Relaxed structures from a DFT study of Cr on Hf's site in free-standing monolayer 1T-HfS2

They can include metastable forms and reference structures, such as a clean host or a free molecule. Learned potentials proposed many of the starting structures, and made any amorphous part.

A slab (CrHf35S72, charge +2, net moment 2 μB), relaxed in r2SCAN+rVV10:
108
Lattice="21.7999 0 0 -10.8999 18.8793 0 0 0 19" pbc="T T F"
S 3.663 4.173 7.869
S 1.759 0.819 7.979
S 5.483 1.014 7.994
S -0.132 4.227 7.951
S 7.271 4.169 8.035
S 5.452 7.323 8.011
S -1.88 7.369 8.011
S 1.824 7.36 7.954
S -3.659 10.5 8.036
S 0.006 10.513 8.003
S 3.655 10.508 8.024
S -5.454 13.619 8.049
S -1.799 13.65 8.036
S -7.263 16.695 8.02
S -3.606 16.769 8.041
S 9.117 1.037 8.076
S 12.78 1.048 8.138
S 10.912 4.181 8.102
S 18.055 4.241 8.063
S 9.085 7.322 8.068
S 12.706 7.33 8.106
S 16.294 7.362 8.069
S 7.277 10.485 8.061
S 10.898 10.472 8.085
S 14.507 10.487 8.066
S 9.096 13.648 8.118
S 12.705 13.605 8.058
S 1.852 13.663 8.059
S 5.491 13.678 8.093
S 10.909 16.729 8.09
S 0.043 16.793 8.082
S 3.705 16.814 8.142
S 14.538 4.183 8.153
S 7.345 16.91 8.245
S 16.503 1.019 8.276
S 20.395 1.098 8.641
Hf 1.853 3.118 9.116
Hf 5.456 3.109 9.43
Hf 0.025 6.348 9.351
Hf 3.628 6.287 9.41
Hf -1.804 9.479 9.43
Hf 1.826 9.459 9.428
Hf -7.26 18.845 9.36
Hf 9.08 3.131 9.51
Hf -1.999 3.464 9.503
Hf 7.251 6.271 9.474
Hf 10.877 6.285 9.535
Hf -3.712 6.431 9.502
Hf 5.454 9.43 9.466
Hf 9.071 9.415 9.509
Hf 12.694 9.429 9.54
Hf -5.473 9.481 9.501
Hf -7.25 12.559 9.503
Hf -3.611 12.601 9.464
Hf 0.02 12.602 9.465
Hf 3.65 12.582 9.491
Hf 7.285 12.569 9.521
Hf 10.888 12.551 9.535
Hf -9.023 15.632 9.504
Hf -5.41 15.727 9.471
Hf -1.787 15.732 9.494
Hf 1.845 15.736 9.526
Cr -10.663 18.47 9.5
Hf -3.626 18.856 9.482
Hf 0.008 18.872 9.534
Hf 14.543 0.003 9.59
Hf 12.696 3.15 9.572
Hf 16.291 3.154 9.65
Hf 14.493 6.303 9.57
Hf 5.482 15.71 9.571
Hf 9.111 15.711 9.644
Hf 7.273 18.835 9.885
S -0.245 1.766 10.364
S 1.768 5.097 10.724
S 3.484 2.096 10.757
S 0.01 8.38 10.848
S 7.21 2.085 10.908
S 5.387 5.199 10.859
S 9.042 5.229 10.942
S -1.798 5.365 10.941
S 3.604 8.336 10.862
S 7.236 8.36 10.919
S -3.621 8.451 10.933
S -1.799 11.54 10.896
S 1.825 11.52 10.898
S 5.444 11.502 10.925
S -5.433 11.559 10.939
S -7.233 14.68 10.949
S -3.615 14.678 10.919
S 0.018 14.673 10.933
S -9.042 17.799 10.914
S -5.466 17.827 10.886
S -1.817 17.821 10.94
S 10.874 2.089 10.976
S 14.514 2.101 11.046
S 12.693 5.252 10.997
S 16.358 5.313 10.991
S 10.879 8.383 10.966
S 14.538 8.419 10.967
S 9.081 11.507 10.963
S 12.734 11.533 10.957
S 7.28 14.639 11.008
S 10.973 14.638 10.986
S 3.655 14.668 10.965
S 1.834 17.82 10.989
S 9.311 17.768 11.023
S 18.204 2.228 11.051
S 5.455 17.795 11.131

A slab (CrHf35S72, charge +2, net moment 2 μB), relaxed in r2SCAN+rVV10:
108
Lattice="21.7999 0 0 -10.8999 18.8793 0 0 0 19" pbc="T T F"
S 1.753 1.013 7.956
S 5.498 1.077 7.97
S 3.685 4.227 7.963
S 7.342 4.239 8.018
S 18.061 4.261 8.007
S 12.721 13.506 8.004
S 7.284 16.792 8.016
S 9.091 1.05 8.065
S 12.721 1.066 8.085
S 16.35 1.079 8.073
S 20.079 1.061 8.07
S -0.013 4.138 8.08
S 10.935 4.219 8.096
S 14.537 4.22 8.134
S -1.836 7.333 8.125
S 1.805 7.33 8.072
S 5.457 7.351 8.06
S 9.122 7.361 8.094
S -3.649 10.48 8.143
S -0.009 10.483 8.095
S 3.629 10.484 8.073
S 7.285 10.485 8.082
S 10.924 10.478 8.131
S -5.467 13.625 8.127
S -1.828 13.633 8.097
S 1.807 13.632 8.076
S 5.454 13.639 8.056
S 9.11 13.622 8.072
S -7.326 16.804 8.087
S -3.653 16.779 8.078
S -0.009 16.781 8.076
S 3.637 16.785 8.057
S 10.96 16.864 8.077
S 16.345 7.349 8.16
S 12.739 7.354 8.158
S 14.538 10.478 8.159
Hf 3.674 0.109 9.322
Hf 1.931 3.136 9.312
Hf 19.776 3.249 9.284
Hf 12.702 15.495 9.28
Cr 10.828 18.844 9.255
Hf 5.515 3.185 9.403
Hf 7.292 0.008 9.503
Hf 10.912 -0.001 9.506
Hf 12.696 3.146 9.547
Hf 9.102 3.155 9.5
Hf 0.018 6.276 9.517
Hf 3.653 6.315 9.496
Hf 7.283 6.306 9.497
Hf -1.796 9.448 9.542
Hf 1.82 9.437 9.514
Hf 9.073 9.422 9.545
Hf 5.455 9.453 9.502
Hf -3.617 12.6 9.544
Hf 0.006 12.591 9.532
Hf 3.631 12.587 9.502
Hf 7.257 12.602 9.489
Hf -1.82 15.738 9.518
Hf 1.814 15.732 9.504
Hf 5.453 15.736 9.487
Hf -5.459 15.758 9.522
Hf 9.087 15.758 9.47
Hf 3.642 18.864 9.491
Hf 7.291 18.87 9.469
Hf 16.273 3.128 9.576
Hf 10.907 6.297 9.569
Hf 14.522 6.293 9.616
Hf -3.652 6.356 9.602
Hf -5.448 9.439 9.6
Hf 12.712 9.429 9.615
Hf -7.22 12.534 9.6
Hf 10.845 12.526 9.574
S 3.717 2.153 10.815
S 9.18 17.888 10.784
S 7.26 2.116 10.902
S 18.247 2.12 10.888
S -1.804 5.131 10.912
S 1.829 5.141 10.879
S 5.461 5.234 10.899
S 3.637 8.373 10.941
S 5.454 11.548 10.936
S -7.362 14.747 10.911
S 3.652 14.695 10.929
S 7.294 14.714 10.917
S 10.96 14.74 10.885
S -1.833 17.844 10.946
S 1.827 17.83 10.938
S 5.489 17.839 10.917
S -5.538 17.894 10.885
S 0.498 1.505 10.994
S 10.893 2.09 10.959
S 14.533 2.067 10.983
S 9.069 5.238 10.957
S 12.706 5.228 11.015
S 16.365 5.224 11.01
S -3.608 8.393 11.029
S 0.016 8.355 10.962
S 7.255 8.39 10.956
S 10.88 8.39 11.014
S 14.54 8.395 11.044
S -1.807 11.543 10.979
S 1.827 11.533 10.951
S -5.436 11.556 11.029
S 9.056 11.552 10.981
S 12.707 11.559 11.008
S -3.658 14.716 10.965
S 0.001 14.696 10.953
S -9.365 18.584 11.002

A slab (CrHf35S72, charge +2, net moment 2 μB), relaxed in r2SCAN+rVV10:
108
Lattice="21.7999 0 0 -10.8999 18.8793 0 0 0 19" pbc="T T F"
S 1.739 1.023 7.953
S 5.487 1.088 7.971
S 3.67 4.237 7.968
S 7.326 4.249 8.025
S 18.044 4.273 8.008
S 12.706 13.518 8.011
S 7.267 16.801 8.019
S 9.077 1.061 8.069
S 12.705 1.076 8.087
S 16.334 1.089 8.074
S 20.068 1.073 8.085
S -0.029 4.147 8.086
S 10.919 4.229 8.1
S 14.521 4.23 8.135
S -1.851 7.344 8.128
S 1.79 7.34 8.079
S 5.441 7.36 8.068
S 9.105 7.371 8.101
S -3.664 10.491 8.145
S -0.023 10.493 8.101
S 3.613 10.493 8.08
S 7.268 10.495 8.089
S 10.907 10.49 8.138
S -5.483 13.633 8.131
S -1.842 13.642 8.102
S 1.792 13.64 8.082
S 5.438 13.647 8.061
S 9.094 13.631 8.078
S -7.341 16.81 8.089
S -3.666 16.788 8.081
S -0.024 16.791 8.081
S 3.621 16.794 8.06
S 10.946 16.871 8.083
S 12.722 7.365 8.161
S 16.328 7.36 8.161
S 14.52 10.49 8.162
Cr 10.814 18.849 9.242
Hf 3.664 0.117 9.318
Hf 1.917 3.146 9.314
Hf 19.757 3.268 9.289
Hf 12.692 15.503 9.291
Hf 5.5 3.195 9.41
Hf 7.279 0.017 9.507
Hf 10.896 0.009 9.51
Hf 9.086 3.165 9.505
Hf 12.68 3.157 9.549
Hf 0.002 6.288 9.521
Hf 3.638 6.325 9.504
Hf 7.268 6.316 9.505
Hf 1.804 9.447 9.521
Hf -1.812 9.459 9.545
Hf 5.439 9.462 9.51
Hf -3.631 12.61 9.547
Hf -0.009 12.6 9.539
Hf 3.615 12.595 9.509
Hf 7.24 12.61 9.494
Hf -1.834 15.747 9.522
Hf 1.798 15.741 9.509
Hf 5.434 15.743 9.488
Hf -5.47 15.766 9.524
Hf 9.064 15.766 9.477
Hf 3.623 18.874 9.492
Hf 7.266 18.876 9.475
Hf 16.255 3.139 9.577
Hf 10.891 6.307 9.573
Hf 14.505 6.304 9.618
Hf -3.671 6.37 9.602
Hf 9.057 9.432 9.551
Hf 12.695 9.438 9.62
Hf 16.336 9.45 9.601
Hf -7.235 12.543 9.606
Hf 10.829 12.536 9.581
S 3.7 2.157 10.816
S 9.167 17.901 10.78
S 7.245 2.125 10.907
S 18.231 2.13 10.888
S -1.822 5.145 10.916
S 1.813 5.147 10.883
S 5.445 5.242 10.906
S 3.621 8.382 10.949
S 5.439 11.558 10.943
S 3.637 14.705 10.933
S 7.276 14.724 10.922
S -7.373 14.757 10.918
S 10.943 14.754 10.89
S 1.812 17.84 10.942
S 5.471 17.848 10.921
S -5.552 17.904 10.885
S 0.479 1.5 10.986
S 10.879 2.1 10.963
S 14.518 2.077 10.985
S 9.055 5.247 10.962
S 12.691 5.238 11.018
S 16.349 5.235 11.01
S -3.625 8.404 11.031
S -0.001 8.365 10.967
S 7.24 8.4 10.964
S 10.865 8.4 11.019
S 14.526 8.405 11.047
S 1.812 11.542 10.958
S -5.451 11.565 11.033
S -1.823 11.552 10.983
S 9.04 11.563 10.988
S 12.692 11.569 11.014
S -3.673 14.725 10.969
S -0.015 14.706 10.958
S -1.847 17.853 10.95
S -9.381 18.581 10.989

A slab (CrHf35S72, charge +2, net moment 4 μB), relaxed in r2SCAN+rVV10:
108
Lattice="21.7999 0 0 -10.8999 18.8793 0 0 0 19" pbc="T T F"
S 18.064 4.269 7.944
S 12.728 13.51 7.94
S 1.788 1.034 7.981
S 9.084 1.043 8.031
S 5.486 1.072 7.984
S 12.714 1.058 8.03
S 16.338 1.076 8.004
S 20.07 1.058 7.986
S 3.67 4.218 7.985
S 7.332 4.235 7.986
S 10.929 4.216 8.034
S 5.444 7.348 8.033
S 9.115 7.358 8.034
S 7.272 10.483 8.031
S 5.44 13.635 8.014
S 9.099 13.612 8.002
S -0.012 16.773 8.05
S 3.627 16.775 8.014
S 7.267 16.783 7.951
S 10.95 16.855 7.984
S 0.025 4.139 8.075
S 14.535 4.223 8.061
S -1.821 7.333 8.105
S 1.803 7.326 8.072
S 12.741 7.356 8.086
S 16.358 7.353 8.108
S -3.639 10.485 8.113
S -0.006 10.483 8.082
S 3.619 10.483 8.052
S 10.923 10.476 8.059
S 14.547 10.49 8.107
S -5.461 13.637 8.102
S -1.825 13.633 8.081
S 1.803 13.628 8.056
S -7.305 16.834 8.072
S -3.655 16.78 8.068
Hf 19.782 3.214 9.197
Hf 12.673 15.526 9.193
Cr 10.868 18.862 9.296
Hf 18.24 0.003 9.374
Hf 3.659 0.108 9.373
Hf 1.922 3.118 9.375
Hf 5.51 3.183 9.392
Hf 7.261 12.62 9.435
Hf 5.473 15.747 9.444
Hf 9.121 15.796 9.372
Hf 3.66 18.859 9.435
Hf 7.288 0.009 9.491
Hf 12.702 3.141 9.477
Hf 16.281 3.118 9.497
Hf 9.103 3.153 9.451
Hf 0.012 6.262 9.522
Hf 3.651 6.309 9.494
Hf 7.281 6.309 9.452
Hf 10.908 6.299 9.499
Hf 14.526 6.291 9.545
Hf -1.796 9.444 9.525
Hf 1.821 9.433 9.507
Hf 9.07 9.431 9.477
Hf 12.711 9.436 9.543
Hf 5.456 9.457 9.468
Hf 10.839 12.542 9.494
Hf -3.621 12.604 9.523
Hf 0.008 12.592 9.521
Hf 3.637 12.593 9.482
Hf -1.821 15.742 9.504
Hf 1.824 15.734 9.481
Hf -5.473 15.761 9.519
Hf 0.017 18.877 9.465
Hf -3.647 6.339 9.565
Hf -5.449 9.441 9.553
Hf -7.234 12.553 9.561
S 18.237 2.118 10.817
S 10.953 14.736 10.813
S 9.158 17.874 10.76
S 7.281 2.124 10.884
S 10.901 2.098 10.908
S 14.534 2.075 10.917
S 3.75 2.166 10.851
S -1.819 5.105 10.872
S 1.833 5.164 10.899
S 5.48 5.244 10.885
S 9.081 5.244 10.904
S 12.707 5.23 10.945
S 16.353 5.216 10.949
S 3.647 8.382 10.928
S 7.268 8.393 10.909
S 10.882 8.391 10.944
S 1.83 11.536 10.936
S 5.465 11.549 10.9
S 9.064 11.552 10.916
S 12.693 11.556 10.946
S -3.657 14.711 10.95
S 0.003 14.699 10.935
S 3.658 14.7 10.898
S 7.309 14.718 10.851
S -7.39 14.753 10.867
S -1.819 17.849 10.925
S 1.833 17.839 10.899
S -5.513 17.886 10.896
S 5.5 17.852 10.852
S -3.62 8.386 10.992
S 0.011 8.359 10.953
S 14.53 8.391 10.982
S -1.813 11.541 10.961
S -5.45 11.554 10.99
S 0.526 1.517 11.06
S -9.325 18.581 11.059

A slab (CrHf35S72, charge +2, net moment 4 μB), relaxed in r2SCAN+rVV10:
108
Lattice="21.7999 0 0 -10.8999 18.8793 0 0 0 19" pbc="T T F"
S 5.572 1.14 7.757
S 19.948 1.063 7.775
S 18.063 4.246 7.835
S 12.696 13.476 7.773
S -7.323 16.818 7.85
S 9.097 1.069 7.936
S 12.705 1.065 7.947
S 16.297 1.075 7.895
S 0.007 4.148 7.905
S 3.692 4.228 7.863
S 7.311 4.23 7.934
S 1.811 7.333 7.938
S -0.004 10.481 7.944
S -5.465 13.616 7.908
S -1.818 13.629 7.925
S 1.811 13.631 7.943
S 5.444 13.639 7.933
S 9.088 13.616 7.912
S -3.628 16.797 7.895
S -0.001 16.788 7.935
S 3.628 16.781 7.93
S 7.262 16.78 7.874
S 10.93 16.926 7.949
S 1.699 0.974 7.953
S 10.907 4.217 7.974
S 14.506 4.218 7.963
S -1.83 7.327 7.954
S 5.459 7.348 7.957
S 9.098 7.35 7.977
S 12.713 7.345 7.996
S 16.339 7.336 7.975
S -3.646 10.473 7.954
S 3.628 10.487 7.951
S 7.273 10.486 7.961
S 10.899 10.466 7.97
S 14.524 10.464 7.962
Hf 3.817 0.154 9.004
Hf 12.682 15.49 9.004
Hf 19.802 3.187 9.089
Hf 18.171 0.032 9.245
Cr 21.589 0.08 9.161
Hf 1.93 3.161 9.183
Hf -5.468 15.745 9.286
Hf -1.819 15.721 9.346
Hf 9.105 15.758 9.268
Hf 12.699 3.149 9.408
Hf 16.274 3.137 9.387
Hf 5.528 3.227 9.36
Hf 9.11 3.159 9.403
Hf -3.647 6.329 9.42
Hf -0.004 6.269 9.369
Hf 3.63 6.338 9.376
Hf 7.284 6.327 9.403
Hf 10.906 6.3 9.442
Hf 14.521 6.295 9.436
Hf -1.807 9.44 9.375
Hf 1.807 9.442 9.381
Hf 9.068 9.432 9.413
Hf 12.71 9.428 9.438
Hf 16.35 9.429 9.4
Hf 5.446 9.463 9.383
Hf -7.228 12.533 9.384
Hf 10.843 12.527 9.397
Hf -3.624 12.593 9.352
Hf 0.002 12.586 9.385
Hf 3.627 12.593 9.382
Hf 7.246 12.613 9.365
Hf 1.815 15.727 9.372
Hf 5.453 15.743 9.366
Hf -3.56 18.869 9.357
Hf 0.027 18.875 9.373
Hf 3.636 18.862 9.364
S 3.664 2.038 10.655
S 18.214 2.118 10.705
S -1.815 5.115 10.732
S -7.38 14.765 10.662
S 10.983 14.752 10.681
S -5.572 17.899 10.655
S 9.112 17.893 10.674
S 7.253 2.089 10.79
S 10.896 2.086 10.836
S 14.536 2.083 10.828
S 1.82 5.152 10.75
S 5.44 5.238 10.814
S 9.072 5.243 10.849
S 16.359 5.224 10.831
S -3.625 8.386 10.841
S -0.004 8.353 10.808
S 3.624 8.382 10.822
S 7.253 8.401 10.846
S -1.832 11.541 10.807
S 1.811 11.534 10.817
S -5.453 11.56 10.823
S 5.452 11.554 10.818
S 9.07 11.564 10.836
S 12.715 11.571 10.816
S -3.688 14.716 10.763
S -0.019 14.691 10.803
S 3.643 14.697 10.806
S 7.313 14.728 10.77
S -1.84 17.825 10.803
S 1.816 17.828 10.812
S 5.492 17.86 10.76
S 0.121 1.931 10.882
S 12.715 5.236 10.866
S 10.889 8.402 10.867
S 14.541 8.399 10.861
S 0.876 0.083 11.243

A slab (CrHf35S72, net moment 2 μB), relaxed in r2SCAN+rVV10:
108
Lattice="21.7999 0 0 -10.8999 18.8793 0 0 0 19" pbc="T T F"
S 7.262 4.193 8.048
S 10.899 4.192 8.048
S 14.537 4.193 8.045
S 9.079 7.344 8.049
S 12.719 7.344 8.047
S 10.899 10.493 8.048
S 1.744 1.006 8.082
S 5.432 1.037 8.059
S 9.078 1.04 8.062
S 12.72 1.039 8.061
S 16.367 1.037 8.056
S 20.055 1.007 8.082
S 0 4.194 8.059
S 3.615 4.187 8.057
S 18.185 4.186 8.054
S -1.808 7.341 8.072
S 1.808 7.341 8.074
S 5.44 7.343 8.062
S 16.359 7.343 8.058
S -3.628 10.493 8.074
S 0 10.49 8.082
S 3.628 10.493 8.076
S 7.26 10.498 8.062
S 14.538 10.498 8.06
S -5.448 13.644 8.075
S -1.816 13.636 8.084
S 1.816 13.636 8.084
S 5.447 13.644 8.077
S 9.081 13.655 8.058
S 12.717 13.657 8.058
S -7.269 16.783 8.063
S -3.639 16.776 8.076
S 0 16.775 8.077
S 3.639 16.775 8.076
S 7.267 16.783 8.062
S 10.9 16.866 8.083
Cr -0.001 0 9.496
Hf 3.551 0 9.5
Hf 7.237 0.001 9.501
Hf 10.899 0 9.503
Hf 14.562 0.001 9.499
Hf 18.247 0.001 9.499
Hf -1.776 3.075 9.495
Hf 1.775 3.076 9.495
Hf 5.425 3.133 9.474
Hf 9.075 3.142 9.484
Hf 12.723 3.142 9.482
Hf 16.373 3.134 9.47
Hf -3.619 6.268 9.496
Hf 0 6.265 9.522
Hf 3.618 6.268 9.5
Hf 7.258 6.289 9.484
Hf 10.9 6.293 9.48
Hf 14.541 6.29 9.481
Hf -5.45 9.44 9.499
Hf -1.818 9.431 9.516
Hf 1.817 9.43 9.518
Hf 5.45 9.44 9.502
Hf 9.082 9.449 9.484
Hf 12.717 9.45 9.482
Hf -7.281 12.612 9.499
Hf -3.642 12.591 9.518
Hf 0 12.586 9.523
Hf 3.641 12.59 9.52
Hf 7.281 12.612 9.501
Hf 10.899 12.614 9.474
Hf -5.475 15.747 9.524
Hf -1.825 15.738 9.52
Hf 1.824 15.738 9.52
Hf 5.473 15.747 9.525
Hf -9.125 15.802 9.499
Hf 9.123 15.804 9.496
S -0.001 2.016 10.909
S 3.63 2.098 10.934
S 7.259 2.104 10.925
S 10.9 2.105 10.927
S 14.541 2.105 10.923
S 18.168 2.098 10.933
S -1.818 5.222 10.937
S 1.816 5.222 10.938
S 5.451 5.235 10.925
S 9.083 5.244 10.92
S 12.717 5.244 10.918
S 16.348 5.235 10.921
S -3.639 8.381 10.937
S 3.638 8.381 10.94
S 7.273 8.387 10.927
S 10.9 8.391 10.919
S 14.528 8.387 10.924
S -5.461 11.537 10.939
S 5.461 11.537 10.942
S 9.092 11.54 10.925
S 12.708 11.54 10.924
S -7.286 14.695 10.94
S 7.287 14.696 10.941
S 10.899 14.687 10.934
S -5.47 17.842 10.941
S -1.823 17.84 10.942
S 1.822 17.841 10.941
S 5.468 17.843 10.94
S -9.157 17.873 10.912
S 9.155 17.872 10.911
S -0.001 8.384 10.951
S -1.821 11.535 10.953
S 1.819 11.535 10.954
S -3.639 14.687 10.953
S 0 14.688 10.955
S 3.639 14.687 10.954

A slab (CrHf35S72, net moment 4 μB), relaxed in r2SCAN+rVV10:
108
Lattice="21.7999 0 0 -10.8999 18.8793 0 0 0 19" pbc="T T F"
S 7.262 4.193 8.047
S 10.9 4.191 8.047
S 14.538 4.193 8.047
S 9.08 7.344 8.047
S 12.72 7.344 8.047
S 10.9 10.495 8.046
S 1.744 1.008 8.086
S 5.431 1.037 8.058
S 9.078 1.039 8.06
S 12.722 1.039 8.06
S 16.368 1.037 8.058
S 20.055 1.008 8.086
S 0 4.194 8.064
S 3.614 4.186 8.059
S 18.187 4.186 8.059
S -1.808 7.34 8.076
S 1.808 7.34 8.076
S 5.439 7.343 8.06
S 16.361 7.343 8.06
S -3.627 10.492 8.075
S 0 10.489 8.083
S 3.627 10.492 8.075
S 7.261 10.498 8.06
S 14.54 10.498 8.06
S -5.447 13.644 8.076
S -1.816 13.635 8.083
S 1.816 13.635 8.083
S 5.447 13.644 8.076
S 9.082 13.657 8.058
S 12.718 13.658 8.058
S -7.268 16.783 8.063
S -3.64 16.775 8.076
S 0 16.775 8.075
S 3.64 16.775 8.076
S 7.268 16.783 8.063
S 10.9 16.866 8.086
Cr 0 0 9.5
Hf 3.55 -0.001 9.5
Hf 7.237 0 9.5
Hf 10.9 0 9.5
Hf 14.562 0 9.5
Hf 18.248 0.002 9.5
Hf -1.776 3.076 9.501
Hf 1.775 3.076 9.501
Hf 5.424 3.131 9.475
Hf 9.075 3.142 9.482
Hf 12.724 3.142 9.482
Hf 16.373 3.134 9.474
Hf -3.618 6.268 9.5
Hf 0 6.266 9.526
Hf 3.619 6.268 9.501
Hf 7.258 6.288 9.482
Hf 10.9 6.293 9.478
Hf 14.541 6.29 9.482
Hf -5.45 9.44 9.5
Hf -1.817 9.431 9.518
Hf 1.818 9.431 9.518
Hf 5.45 9.44 9.5
Hf 9.083 9.449 9.482
Hf 12.717 9.45 9.482
Hf -7.281 12.612 9.5
Hf -3.641 12.591 9.518
Hf 0 12.586 9.522
Hf 3.642 12.591 9.518
Hf 7.282 12.612 9.499
Hf 10.899 12.615 9.474
Hf -5.474 15.747 9.525
Hf -1.824 15.738 9.518
Hf 1.824 15.738 9.518
Hf 5.474 15.748 9.525
Hf -9.125 15.802 9.5
Hf 9.123 15.805 9.5
S 0 2.014 10.914
S 3.632 2.097 10.937
S 7.26 2.104 10.924
S 10.9 2.105 10.925
S 14.54 2.104 10.924
S 18.168 2.097 10.937
S -1.818 5.223 10.942
S 1.818 5.223 10.942
S 5.452 5.236 10.924
S 9.084 5.244 10.917
S 12.717 5.245 10.917
S 16.348 5.235 10.924
S -3.64 8.382 10.94
S 3.64 8.382 10.94
S 7.273 8.387 10.925
S 10.9 8.391 10.917
S 14.527 8.387 10.925
S -5.461 11.537 10.94
S 5.461 11.537 10.94
S 9.092 11.54 10.924
S 12.708 11.54 10.924
S -7.286 14.694 10.941
S 7.286 14.694 10.941
S 10.9 14.686 10.936
S -5.469 17.842 10.941
S -1.822 17.841 10.94
S 1.822 17.841 10.94
S 5.469 17.842 10.941
S -9.156 17.872 10.914
S 9.156 17.873 10.914
S 0 8.385 10.954
S -1.82 11.536 10.953
S 1.82 11.536 10.953
S -3.638 14.687 10.953
S 0 14.688 10.953
S 3.638 14.687 10.953

A slab (CrHf35S72, charge +1, net moment 1 μB), relaxed in r2SCAN+rVV10:
108
Lattice="21.7999 0 0 -10.8999 18.8793 0 0 0 19" pbc="T T F"
S 14.536 4.194 8.046
S 1.745 1.006 8.082
S 5.431 1.037 8.062
S 9.076 1.041 8.063
S 12.72 1.04 8.059
S 16.368 1.037 8.054
S 20.057 1.005 8.078
S 0.001 4.191 8.053
S 3.616 4.185 8.057
S 7.261 4.194 8.051
S 10.898 4.194 8.051
S 18.184 4.185 8.051
S -1.81 7.34 8.065
S 1.81 7.34 8.067
S 5.442 7.343 8.061
S 9.08 7.346 8.054
S 12.717 7.347 8.052
S 16.357 7.344 8.057
S -3.632 10.494 8.071
S 0 10.49 8.074
S 3.63 10.493 8.071
S 7.263 10.498 8.066
S 10.899 10.496 8.057
S 14.535 10.5 8.066
S -5.452 13.645 8.079
S -1.82 13.637 8.079
S 1.817 13.636 8.077
S 5.451 13.643 8.075
S 9.084 13.655 8.066
S 12.715 13.656 8.068
S -7.271 16.782 8.067
S -3.643 16.776 8.078
S -0.002 16.776 8.073
S 3.64 16.775 8.072
S 7.271 16.781 8.062
S 10.9 16.862 8.087
Cr -0.001 0.003 9.501
Hf 3.552 0 9.502
Hf 7.237 0 9.503
Hf 10.899 0 9.5
Hf 14.561 0 9.496
Hf 18.246 0 9.495
Hf -1.778 3.078 9.49
Hf 1.777 3.079 9.494
Hf 5.426 3.134 9.479
Hf 9.075 3.142 9.487
Hf 12.723 3.142 9.483
Hf 16.372 3.133 9.471
Hf -3.62 6.269 9.492
Hf -0.001 6.267 9.512
Hf 3.618 6.27 9.497
Hf 7.258 6.29 9.488
Hf 10.899 6.294 9.486
Hf 14.541 6.29 9.483
Hf -5.451 9.441 9.5
Hf -1.818 9.432 9.509
Hf 1.816 9.432 9.51
Hf 5.449 9.441 9.502
Hf 9.082 9.449 9.492
Hf 12.717 9.449 9.491
Hf -7.282 12.612 9.508
Hf -3.642 12.591 9.517
Hf -0.001 12.587 9.515
Hf 3.641 12.591 9.515
Hf 7.28 12.612 9.506
Hf 10.899 12.613 9.489
Hf -5.474 15.747 9.529
Hf -1.825 15.738 9.517
Hf 1.824 15.738 9.514
Hf 5.473 15.746 9.522
Hf -9.125 15.802 9.506
Hf 9.124 15.802 9.504
S -0.002 2.017 10.91
S 3.627 2.098 10.937
S 7.259 2.104 10.929
S 10.901 2.104 10.927
S 14.541 2.103 10.922
S 18.17 2.098 10.931
S -1.817 5.223 10.932
S 1.813 5.224 10.935
S 5.448 5.237 10.927
S 9.082 5.244 10.924
S 12.718 5.243 10.921
S 16.35 5.235 10.921
S -3.636 8.38 10.935
S -0.001 8.384 10.944
S 3.635 8.382 10.937
S 7.269 8.388 10.932
S 10.899 8.39 10.927
S 14.53 8.386 10.929
S -5.458 11.536 10.943
S -1.819 11.534 10.948
S 1.818 11.535 10.948
S 5.457 11.538 10.942
S 9.089 11.541 10.935
S 12.709 11.54 10.935
S -7.286 14.696 10.948
S 0.001 14.687 10.95
S 7.284 14.697 10.945
S 10.898 14.69 10.946
S -5.471 17.843 10.945
S -1.821 17.839 10.941
S 1.823 17.839 10.938
S 5.469 17.843 10.938
S -9.158 17.876 10.917
S 9.154 17.877 10.915
S -3.637 14.686 10.954
S 3.637 14.687 10.95
